Relaxed crystal structures

CsBr3 (Pnma), relaxed in r2SCAN:
{"group": "Pnma", "cell": {"a": 10.061, "b": 6.631, "c": 9.683}, "sites": [["Cs", "4c", 0.1852, 0.25, 0.0407], ["Br", "4c", 0.1252, 0.25, 0.563], ["Br", "4c", 0.3239, 0.25, 0.3829], ["Br", "4c", 0.442, 0.25, 0.7619]]}

Pb(OH)Cl (Pnma), relaxed in r2SCAN:
{"group": "Pnma", "cell": {"a": 7.146, "b": 4.05, "c": 9.735}, "sites": [["Pb", "4c", 0.2056, 0.25, 0.0846], ["O", "4c", 0.3746, 0.25, 0.4594], ["H", "4c", 0.291, 0.25, 0.3814], ["Cl", "4c", 0.4371, 0.25, 0.8219]]}

NaSCN (Pnma), relaxed in HSEsol:
{"group": "Pnma", "cell": {"a": 13.327, "b": 4.025, "c": 5.566}, "sites": [["Na", "4c", 0.1046, 0.25, 0.0647], ["C", "4c", 0.3833, 0.25, 0.1269], ["N", "4c", 0.4331, 0.25, 0.3002], ["S", "4c", 0.3131, 0.25, 0.8876]]}

Ba(OH)I (Pnma), relaxed in r2SCAN:
{"group": "Pnma", "cell": {"a": 8.054, "b": 4.511, "c": 11.212}, "sites": [["Ba", "4c", 0.1871, 0.25, 0.0809], ["O", "4c", 0.3688, 0.25, 0.4674], ["H", "4c", 0.2886, 0.25, 0.4035], ["I", "4c", 0.4679, 0.25, 0.8198]]}

SrCdS2 (Pnma), relaxed in r2SCAN:
{"group": "Pnma", "cell": {"a": 7.115, "b": 4.03, "c": 13.676}, "sites": [["Sr", "4c", 0.1207, 0.25, 0.146], ["Cd", "4c", 0.3836, 0.25, 0.8952], ["S", "4c", 0.112, 0.25, 0.7431], ["S", "4c", 0.2537, 0.25, 0.4832]]}

TcP3 (Pnma), relaxed in r2SCAN:
{"group": "Pnma", "cell": {"a": 15.386, "b": 3.118, "c": 5.14}, "sites": [["Tc", "4c", 0.1504, 0.25, 0.1501], ["P", "4c", 0.0127, 0.25, 0.3531], ["P", "4c", 0.2934, 0.25, 0.9788], ["P", "4c", 0.3817, 0.25, 0.322]]}
